Relaxed structures from a DFT study of Fe on Mo's site at the stacking fault on (110) in MoSi2 (I4/mmm)

They can include metastable forms and reference structures, such as a clean host or a free molecule. Learned potentials proposed many of the starting structures, and made any amorphous part.

A guest at one site (FeMo43Si88, net moment 1.9 μB), relaxed in r2SCAN:
132
Lattice="9.035 0 0 4.4965 7.8366 0 -2.2587 0 24.8242" pbc="T T T"
Si 1.11 0.642 1.175
Si 5.596 0.663 1.175
Fe 3.383 1.959 1.176
Mo 7.9 1.959 1.176
Si 5.656 3.275 1.175
Si 10.205 3.254 1.175
Si 3.361 4.523 1.175
Si 7.885 4.566 1.175
Mo 5.631 5.877 1.176
Mo 10.149 5.877 1.176
Si 7.902 7.231 1.175
Si 12.413 7.188 1.175
Mo 0.01 0.005 3.43
Si 2.289 1.325 3.4
Si 6.781 1.31 3.439
Si 4.477 2.592 3.4
Si 9.02 2.608 3.439
Mo 2.245 3.923 3.443
Mo 6.756 3.913 3.43
Si 4.511 5.229 3.439
Si 9.031 5.23 3.432
Si 6.751 6.525 3.439
Si 11.267 6.525 3.432
Mo 9.017 7.832 3.443
Si 1.116 0.646 5.691
Si 5.63 0.646 5.7
Mo 3.383 1.959 5.698
Mo 7.9 1.959 5.701
Si 5.65 3.272 5.691
Si 10.171 3.272 5.7
Si 3.362 4.562 5.7
Si 7.876 4.561 5.695
Mo 5.631 5.877 5.701
Mo 10.149 5.877 5.694
Si 7.9 7.193 5.7
Si 12.422 7.194 5.695
Mo 0.001 0 7.969
Si 2.273 1.312 7.959
Si 6.789 1.311 7.961
Si 4.493 2.605 7.96
Si 9.013 2.607 7.961
Mo 2.248 3.919 7.972
Mo 6.765 3.917 7.969
Si 4.519 5.229 7.961
Si 9.038 5.23 7.96
Si 6.743 6.525 7.961
Si 11.26 6.524 7.96
Mo 9.015 7.835 7.972
Si 1.144 0.647 10.213
Si 5.661 0.647 10.213
Mo 3.383 1.959 10.216
Mo 7.901 1.959 10.214
Si 1.105 3.271 10.213
Si 5.622 3.271 10.213
Si 3.392 4.565 10.213
Si 7.91 4.565 10.213
Mo 5.632 5.878 10.214
Mo 10.149 5.877 10.215
Si 3.353 7.189 10.212
Si 7.871 7.189 10.213
Si 3.402 0.647 12.431
Si 7.92 0.648 12.431
Mo 1.124 1.959 12.429
Mo 5.641 1.959 12.429
Si 3.363 3.271 12.431
Si 7.88 3.271 12.43
Si 5.651 4.566 12.431
Si 10.168 4.566 12.431
Mo 3.372 5.877 12.429
Mo 7.889 5.878 12.429
Si 5.611 7.19 12.431
Si 10.128 7.189 12.43
Mo 2.258 0 14.672
Mo 6.776 0 14.673
Si 0.012 1.312 14.683
Si 4.53 1.312 14.683
Si 2.235 2.607 14.683
Si 6.753 2.607 14.683
Mo 4.507 3.919 14.673
Mo 9.024 3.919 14.672
Si 2.26 5.23 14.683
Si 6.778 5.231 14.684
Si 4.484 6.525 14.683
Si 9.001 6.525 14.684
Si -1.147 0.645 16.948
Si 3.37 0.644 16.948
Mo 1.124 1.96 16.942
Mo 5.642 1.96 16.943
Si 3.395 3.275 16.948
Si 7.913 3.275 16.948
Si 1.101 4.563 16.948
Si 5.618 4.563 16.948
Mo 3.372 5.878 16.943
Mo 7.89 5.878 16.943
Si 5.643 7.193 16.948
Si 10.161 7.193 16.948
Mo 6.777 0.001 19.213
Si 0.013 1.316 19.214
Si 4.528 1.314 19.212
Si 2.235 2.603 19.214
Si 6.755 2.605 19.212
Mo 4.506 3.918 19.213
Mo 9.024 3.92 19.21
Si 2.259 5.233 19.212
Si 6.776 5.233 19.214
Si 4.486 6.523 19.212
Si 9.003 6.523 19.214
Mo 6.756 7.836 19.21
Si -1.141 0.647 21.483
Si 3.374 0.647 21.474
Mo 1.124 1.959 21.48
Mo 5.641 1.959 21.477
Si 3.389 3.271 21.483
Si 7.909 3.271 21.474
Si 1.106 4.563 21.474
Si 5.619 4.562 21.479
Mo 3.372 5.878 21.477
Mo 7.89 5.877 21.483
Si 5.639 7.192 21.474
Si 10.161 7.193 21.479
Mo 6.786 0.006 23.746
Si 4.521 1.309 23.736
Si 6.762 2.609 23.736
Mo 4.497 3.913 23.746
Mo 9.021 3.923 23.733
Si 2.251 5.229 23.736
Si 6.771 5.229 23.742
Si 4.493 6.526 23.736
Si 9.009 6.525 23.742
Mo 6.758 7.831 23.734
Si 0.029 1.325 23.774
Si 2.219 2.593 23.774

A guest at one site (FeMo43Si88, net moment 1.3 μB), relaxed in r2SCAN:
132
Lattice="9.035 0 0 4.4965 7.8366 0 -2.2587 0 24.8242" pbc="T T T"
Si 1.115 0.645 1.179
Si 5.632 0.645 1.178
Mo 3.383 1.959 1.182
Mo 7.901 1.959 1.182
Si 5.651 3.273 1.179
Si 10.169 3.273 1.178
Si 3.362 4.563 1.178
Si 7.88 4.563 1.179
Mo 5.631 5.877 1.182
Mo 10.149 5.877 1.183
Si 7.9 7.191 1.178
Si 12.418 7.191 1.179
Si 2.271 1.315 3.446
Si 6.787 1.314 3.444
Si 4.495 2.603 3.446
Si 9.014 2.604 3.444
Si 4.517 5.232 3.443
Si 9.034 5.232 3.444
Si 6.745 6.523 3.443
Si 11.263 6.522 3.444
Mo 0.002 0 3.453
Mo 2.248 3.919 3.451
Mo 6.764 3.917 3.453
Mo 9.015 7.836 3.452
Si 1.116 0.646 5.716
Si 5.632 0.646 5.704
Mo 3.383 1.959 5.73
Mo 7.9 1.959 5.719
Si 5.65 3.271 5.716
Si 10.169 3.272 5.704
Si 3.363 4.562 5.702
Si 7.876 4.56 5.708
Mo 5.631 5.877 5.718
Mo 10.149 5.877 5.726
Si 7.9 7.192 5.702
Si 12.422 7.194 5.709
Mo 0.011 0.009 7.995
Mo 4.523 0.001 7.992
Si 2.285 1.322 8.007
Si 6.79 1.309 7.972
Si 4.482 2.596 8.007
Si 9.012 2.609 7.972
Mo 2.244 3.916 7.993
Mo 6.755 3.908 7.995
Si 4.515 5.229 7.96
Si 9.029 5.225 7.969
Si 6.748 6.525 7.96
Si 11.269 6.529 7.969
Si 1.169 0.651 10.23
Si 5.652 0.651 10.211
Fe 3.383 1.96 10.186
Mo 7.901 1.959 10.235
Si 1.115 3.267 10.212
Si 5.597 3.267 10.23
Si 3.397 4.542 10.191
Si 7.906 4.567 10.215
Mo 5.632 5.878 10.211
Mo 10.149 5.877 10.22
Si 3.357 7.188 10.215
Si 7.866 7.213 10.19
Si 7.929 0.631 12.43
Si 3.386 0.687 12.396
Mo 1.137 1.949 12.417
Mo 5.629 1.969 12.416
Si 3.379 3.231 12.396
Si 7.871 3.288 12.429
Si 5.647 4.564 12.43
Si 10.175 4.557 12.424
Mo 3.373 5.853 12.412
Mo 7.889 5.902 12.412
Si 5.615 7.191 12.43
Si 10.122 7.199 12.425
Mo 2.255 0.003 14.66
Si 0.009 1.315 14.679
Si 4.526 1.309 14.675
Si 2.239 2.609 14.675
Si 6.756 2.604 14.678
Mo 4.51 3.916 14.659
Mo 9.023 3.92 14.652
Si 2.262 5.226 14.673
Si 6.778 5.236 14.674
Si 4.484 6.52 14.674
Si 8.999 6.529 14.673
Mo 11.273 7.835 14.652
Si -1.147 0.643 16.942
Si 3.37 0.644 16.942
Mo 1.123 1.961 16.929
Mo 5.642 1.958 16.929
Si 3.396 3.275 16.942
Si 7.913 3.276 16.942
Si 1.102 4.563 16.942
Si 5.619 4.563 16.94
Mo 3.371 5.878 16.93
Mo 7.891 5.877 16.93
Si 5.643 7.193 16.939
Si 10.16 7.192 16.942
Mo 2.259 0 19.199
Mo 6.776 0 19.2
Si 0.011 1.315 19.206
Si 4.528 1.314 19.206
Si 2.237 2.604 19.206
Si 6.755 2.604 19.206
Mo 4.507 3.918 19.199
Mo 9.024 3.919 19.2
Si 2.259 5.233 19.206
Si 6.777 5.233 19.206
Si 4.486 6.523 19.206
Si 9.003 6.523 19.207
Si -1.145 0.645 21.472
Si 3.373 0.645 21.472
Mo 1.124 1.959 21.469
Mo 5.641 1.959 21.469
Si 3.393 3.273 21.472
Si 7.91 3.273 21.472
Si 1.103 4.564 21.472
Si 5.621 4.564 21.472
Mo 3.372 5.877 21.469
Mo 7.89 5.878 21.469
Si 5.641 7.192 21.472
Si 10.158 7.191 21.472
Mo 2.259 0 23.738
Mo 6.776 0 23.738
Si 0.01 1.314 23.737
Si 4.527 1.314 23.737
Si 2.238 2.604 23.737
Si 6.756 2.604 23.737
Mo 4.507 3.918 23.738
Mo 9.024 3.918 23.737
Si 2.258 5.232 23.737
Si 6.776 5.232 23.738
Si 4.486 6.523 23.737
Si 9.004 6.523 23.738

A guest at one site (FeMo43Si88, net moment 2 μB), relaxed in r2SCAN:
132
Lattice="9.035 0 0 4.4965 7.8366 0 -2.2587 0 24.8242" pbc="T T T"
Si 1.113 0.644 1.179
Si 5.632 0.645 1.178
Mo 3.382 1.959 1.181
Mo 7.9 1.961 1.178
Si 5.651 3.273 1.179
Si 10.169 3.273 1.178
Si 3.363 4.564 1.178
Si 7.88 4.564 1.179
Mo 5.632 5.876 1.178
Mo 10.15 5.878 1.18
Si 7.899 7.191 1.178
Si 12.419 7.192 1.179
Mo 0 0 3.445
Mo 4.518 0 3.445
Si 2.267 1.312 3.447
Si 6.786 1.312 3.439
Si 4.495 2.603 3.445
Si 9.016 2.604 3.438
Mo 2.248 3.918 3.445
Si 4.516 5.232 3.438
Si 9.037 5.234 3.445
Si 6.746 6.524 3.439
Si 11.265 6.524 3.447
Mo 6.766 3.918 3.451
Si 1.096 0.635 5.728
Si 5.636 0.649 5.701
Mo 3.375 1.952 5.715
Mo 7.898 1.966 5.702
Si 5.65 3.271 5.709
Si 10.165 3.272 5.701
Si 3.367 4.564 5.701
Si 7.882 4.565 5.709
Mo 5.633 5.87 5.702
Mo 10.156 5.884 5.715
Si 7.896 7.187 5.701
Si 12.436 7.201 5.728
Fe 0 -0.001 7.916
Mo 4.518 0 7.981
Si 2.269 1.311 7.965
Si 6.83 1.287 7.963
Si 4.498 2.61 7.967
Si 9.015 2.563 7.963
Mo 2.248 3.918 7.971
Mo 6.766 3.918 7.984
Si 9.034 5.226 7.967
Si 4.517 5.273 7.963
Si 6.702 6.549 7.963
Si 11.263 6.525 7.965
Si 1.101 0.647 10.181
Si 5.676 0.646 10.214
Mo 3.369 1.953 10.212
Mo 7.916 1.961 10.224
Si 1.102 3.263 10.215
Si 5.61 3.273 10.212
Si 3.395 4.573 10.215
Si 7.922 4.563 10.212
Mo 5.616 5.875 10.224
Mo 10.163 5.884 10.212
Si 3.396 7.19 10.181
Si 7.856 7.19 10.214
Si 3.399 0.647 12.427
Si 7.921 0.641 12.428
Mo 1.121 1.963 12.432
Mo 5.637 1.959 12.424
Si 3.36 3.271 12.429
Si 7.877 3.271 12.433
Si 5.655 4.565 12.433
Si 10.171 4.567 12.429
Mo 3.374 5.873 12.433
Mo 7.894 5.877 12.423
Si 5.61 7.196 12.428
Si 10.131 7.19 12.426
Mo 2.26 0 14.67
Mo 6.774 0.001 14.67
Si 0.011 1.312 14.68
Si 4.529 1.312 14.679
Si 2.234 2.607 14.679
Si 6.752 2.607 14.68
Mo 4.508 3.918 14.671
Mo 9.023 3.919 14.671
Si 2.262 5.23 14.679
Si 6.779 5.231 14.68
Si 4.485 6.525 14.68
Si 9.002 6.525 14.679
Si -1.147 0.644 16.944
Si 3.371 0.644 16.944
Mo 1.124 1.959 16.939
Mo 5.642 1.959 16.94
Si 3.395 3.274 16.944
Si 7.912 3.275 16.944
Si 1.101 4.563 16.944
Si 5.619 4.562 16.944
Mo 3.372 5.878 16.939
Mo 7.89 5.878 16.94
Si 5.643 7.193 16.944
Si 10.16 7.193 16.944
Mo 2.259 0 19.207
Mo 6.776 0 19.206
Si 0.011 1.314 19.208
Si 4.528 1.314 19.208
Si 2.237 2.604 19.208
Si 6.755 2.604 19.208
Mo 4.507 3.919 19.206
Mo 9.024 3.918 19.207
Si 2.259 5.233 19.209
Si 6.776 5.233 19.208
Si 4.486 6.523 19.208
Si 9.003 6.523 19.208
Si -1.145 0.646 21.473
Si 3.373 0.646 21.473
Mo 1.124 1.959 21.473
Mo 5.641 1.959 21.472
Si 3.393 3.273 21.474
Si 7.91 3.273 21.473
Si 1.104 4.564 21.473
Si 5.621 4.564 21.473
Mo 3.372 5.878 21.472
Mo 7.89 5.877 21.473
Si 5.641 7.191 21.473
Si 10.158 7.191 21.473
Mo 2.259 0 23.738
Mo 6.776 0 23.737
Si 0.01 1.314 23.738
Si 4.527 1.314 23.738
Si 2.238 2.604 23.738
Si 6.755 2.604 23.738
Mo 4.507 3.918 23.738
Mo 9.024 3.918 23.738
Si 2.258 5.232 23.738
Si 6.776 5.232 23.738
Si 4.486 6.523 23.738
Si 9.004 6.523 23.738

A guest at one site (FeMo43Si88, net moment 1.8 μB), relaxed in r2SCAN:
132
Lattice="9.035 0 0 4.4965 7.8366 0 -2.2587 0 24.8242" pbc="T T T"
Si 1.117 0.647 1.186
Si 5.633 0.647 1.177
Mo 3.383 1.959 1.185
Mo 7.9 1.959 1.182
Si 5.648 3.271 1.186
Si 10.168 3.271 1.177
Si 3.365 4.563 1.177
Si 7.877 4.562 1.182
Mo 5.631 5.877 1.182
Mo 10.149 5.877 1.189
Si 7.898 7.191 1.177
Si 12.42 7.193 1.182
Si 6.781 1.309 3.439
Si 9.02 2.609 3.439
Mo 2.245 3.924 3.44
Si 4.511 5.23 3.44
Si 9.03 5.23 3.445
Si 6.751 6.525 3.44
Si 11.267 6.525 3.445
Mo 9.017 7.831 3.44
Mo 0.01 0.006 3.452
Si 2.288 1.325 3.477
Si 4.478 2.593 3.476
Mo 6.756 3.912 3.452
Si 1.107 0.641 5.704
Si 5.593 0.663 5.701
Fe 3.383 1.959 5.706
Mo 7.9 1.959 5.707
Si 5.659 3.277 5.704
Si 10.208 3.255 5.701
Si 3.358 4.522 5.702
Si 7.883 4.565 5.702
Mo 5.631 5.877 5.707
Mo 10.149 5.877 5.708
Si 7.904 7.233 5.702
Si 12.415 7.189 5.702
Si 2.293 1.323 7.926
Si 4.473 2.594 7.926
Mo 0.009 0.005 7.965
Si 6.782 1.307 7.964
Si 9.019 2.61 7.964
Mo 2.248 3.923 7.979
Mo 6.757 3.913 7.965
Si 4.512 5.226 7.964
Si 9.032 5.227 7.959
Si 6.75 6.528 7.965
Si 11.266 6.527 7.958
Mo 9.015 7.831 7.979
Si 5.663 0.648 10.214
Si 1.149 0.65 10.204
Mo 3.383 1.959 10.212
Mo 7.901 1.959 10.21
Si 1.104 3.27 10.213
Si 5.617 3.268 10.204
Si 3.394 4.565 10.212
Si 7.907 4.564 10.21
Mo 5.632 5.877 10.211
Mo 10.149 5.877 10.205
Si 3.356 7.19 10.209
Si 7.869 7.189 10.212
Si 3.403 0.648 12.426
Si 7.92 0.648 12.427
Mo 1.123 1.96 12.425
Mo 5.642 1.958 12.424
Si 3.362 3.27 12.426
Si 7.88 3.271 12.427
Si 5.651 4.564 12.425
Si 10.168 4.568 12.428
Mo 3.371 5.878 12.425
Mo 7.89 5.877 12.425
Si 5.61 7.191 12.425
Si 10.129 7.187 12.427
Mo 2.258 0 14.667
Mo 6.776 0 14.669
Si 0.012 1.312 14.68
Si 4.53 1.312 14.679
Si 2.236 2.607 14.679
Si 6.753 2.607 14.679
Mo 4.507 3.919 14.668
Mo 9.024 3.919 14.669
Si 2.261 5.23 14.68
Si 6.778 5.23 14.679
Si 4.484 6.525 14.679
Si 9.001 6.525 14.68
Si -1.147 0.644 16.944
Si 3.371 0.644 16.944
Mo 1.124 1.959 16.938
Mo 5.641 1.96 16.939
Si 3.395 3.275 16.944
Si 7.912 3.275 16.944
Si 1.101 4.563 16.944
Si 5.619 4.563 16.944
Mo 3.372 5.878 16.939
Mo 7.89 5.878 16.938
Si 5.643 7.193 16.944
Si 10.161 7.193 16.944
Mo 2.259 0 19.206
Mo 6.776 0 19.207
Si 0.011 1.315 19.21
Si 4.528 1.314 19.209
Si 2.237 2.604 19.209
Si 6.755 2.604 19.209
Mo 4.507 3.919 19.207
Mo 9.024 3.919 19.206
Si 2.259 5.233 19.209
Si 6.776 5.233 19.21
Si 4.486 6.523 19.209
Si 9.003 6.522 19.21
Si -1.144 0.646 21.475
Si 3.373 0.645 21.475
Mo 1.124 1.959 21.473
Mo 5.641 1.959 21.474
Si 3.393 3.273 21.475
Si 7.91 3.273 21.475
Si 1.103 4.564 21.475
Si 5.621 4.564 21.475
Mo 3.372 5.877 21.474
Mo 7.89 5.878 21.474
Si 5.641 7.192 21.475
Si 10.159 7.192 21.475
Mo 6.777 0.001 23.742
Si 0.012 1.315 23.741
Si 4.527 1.314 23.74
Si 2.236 2.603 23.741
Si 6.756 2.605 23.74
Mo 4.506 3.918 23.742
Mo 9.024 3.92 23.739
Si 2.258 5.232 23.74
Si 6.776 5.232 23.741
Si 4.487 6.523 23.74
Si 9.004 6.523 23.741
Mo 6.756 7.835 23.739

A guest at one site (FeMo43Si88, net moment 1.9 μB), relaxed in r2SCAN:
132
Lattice="9.035 0 0 4.4965 7.8366 0 -2.2587 0 24.8242" pbc="T T T"
Si 5.613 0.633 1.137
Si 7.919 7.202 1.137
Si 1.121 0.649 1.175
Mo 3.38 1.963 1.178
Mo 7.891 1.953 1.165
Si 5.645 3.269 1.175
Si 10.165 3.27 1.168
Si 3.367 4.566 1.168
Si 7.887 4.567 1.175
Mo 5.641 5.883 1.165
Mo 10.152 5.872 1.178
Si 12.411 7.187 1.175
Si 2.269 1.312 3.437
Si 6.784 1.311 3.428
Si 4.498 2.603 3.437
Si 9.012 2.602 3.432
Mo 2.248 3.917 3.428
Mo 6.766 3.918 3.435
Si 4.521 5.233 3.432
Si 9.034 5.232 3.437
Si 6.748 6.523 3.428
Si 11.263 6.523 3.437
Mo 4.497 7.836 3.435
Mo 9.014 7.836 3.432
Si 1.113 0.643 5.698
Si 5.628 0.642 5.696
Mo 3.383 1.959 5.704
Mo 7.9 1.958 5.701
Si 5.654 3.273 5.698
Si 10.172 3.274 5.696
Si 3.361 4.561 5.696
Si 7.879 4.562 5.698
Mo 5.632 5.877 5.701
Mo 10.15 5.875 5.704
Si 7.904 7.193 5.696
Si 12.42 7.192 5.698
Mo 0.001 -0.001 7.973
Mo 4.518 -0.001 7.974
Si 2.272 1.311 7.962
Si 6.789 1.311 7.962
Si 4.495 2.606 7.963
Si 9.012 2.606 7.962
Mo 2.249 3.918 7.972
Mo 6.766 3.918 7.973
Si 4.52 5.229 7.962
Si 9.038 5.23 7.963
Si 6.743 6.524 7.962
Si 11.26 6.524 7.963
Si 1.145 0.647 10.215
Si 5.662 0.647 10.215
Mo 3.383 1.959 10.217
Mo 7.901 1.959 10.216
Si 1.105 3.271 10.214
Si 5.622 3.271 10.215
Si 3.392 4.566 10.214
Si 7.91 4.565 10.215
Mo 5.632 5.878 10.216
Mo 10.149 5.877 10.217
Si 3.353 7.189 10.215
Si 7.871 7.189 10.215
Si 3.402 0.647 12.433
Si 7.92 0.648 12.432
Mo 1.123 1.959 12.43
Mo 5.641 1.959 12.431
Si 3.362 3.271 12.432
Si 7.881 3.271 12.433
Si 5.651 4.566 12.432
Si 10.167 4.565 12.433
Mo 3.372 5.877 12.431
Mo 7.889 5.878 12.43
Si 5.611 7.189 12.432
Si 10.128 7.189 12.432
Mo 2.258 0.001 14.673
Mo 6.776 0.001 14.674
Si 0.012 1.313 14.685
Si 4.529 1.312 14.685
Si 2.235 2.607 14.685
Si 6.752 2.607 14.685
Mo 4.506 3.919 14.674
Mo 9.024 3.919 14.675
Si 2.26 5.231 14.685
Si 6.778 5.231 14.685
Si 4.483 6.526 14.685
Si 9 6.525 14.685
Si -1.147 0.645 16.949
Mo 1.123 1.961 16.943
Mo 5.64 1.959 16.947
Si 3.394 3.275 16.949
Si 5.619 4.563 16.949
Mo 3.373 5.879 16.947
Mo 7.89 5.877 16.943
Si 10.16 7.193 16.949
Si 3.368 0.644 16.951
Si 7.912 3.275 16.951
Si 1.101 4.563 16.951
Si 5.645 7.195 16.951
Mo 2.259 0.001 19.215
Mo 6.776 0.001 19.212
Si 0.01 1.313 19.21
Si 4.525 1.313 19.219
Si 2.239 2.605 19.21
Si 6.752 2.603 19.216
Mo 4.507 3.919 19.212
Mo 9.024 3.919 19.219
Si 2.261 5.235 19.215
Si 6.774 5.234 19.21
Si 4.489 6.525 19.219
Si 9.003 6.525 19.21
Si 3.353 0.635 21.51
Si -1.138 0.65 21.472
Mo 1.121 1.965 21.469
Mo 5.632 1.954 21.482
Si 3.386 3.27 21.472
Si 7.905 3.271 21.479
Si 1.108 4.567 21.479
Si 5.628 4.568 21.472
Mo 3.382 5.884 21.482
Mo 7.892 5.873 21.469
Si 5.66 7.203 21.511
Si 10.152 7.188 21.472
Fe 2.259 0 23.736
Mo 6.776 0 23.736
Si 0.046 1.296 23.736
Si 4.532 1.317 23.736
Si 2.236 2.564 23.735
Si 6.76 2.607 23.736
Mo 4.507 3.918 23.736
Mo 9.024 3.918 23.736
Si 2.253 5.229 23.736
Si 6.778 5.272 23.736
Si 4.482 6.52 23.736
Si 8.968 6.541 23.736
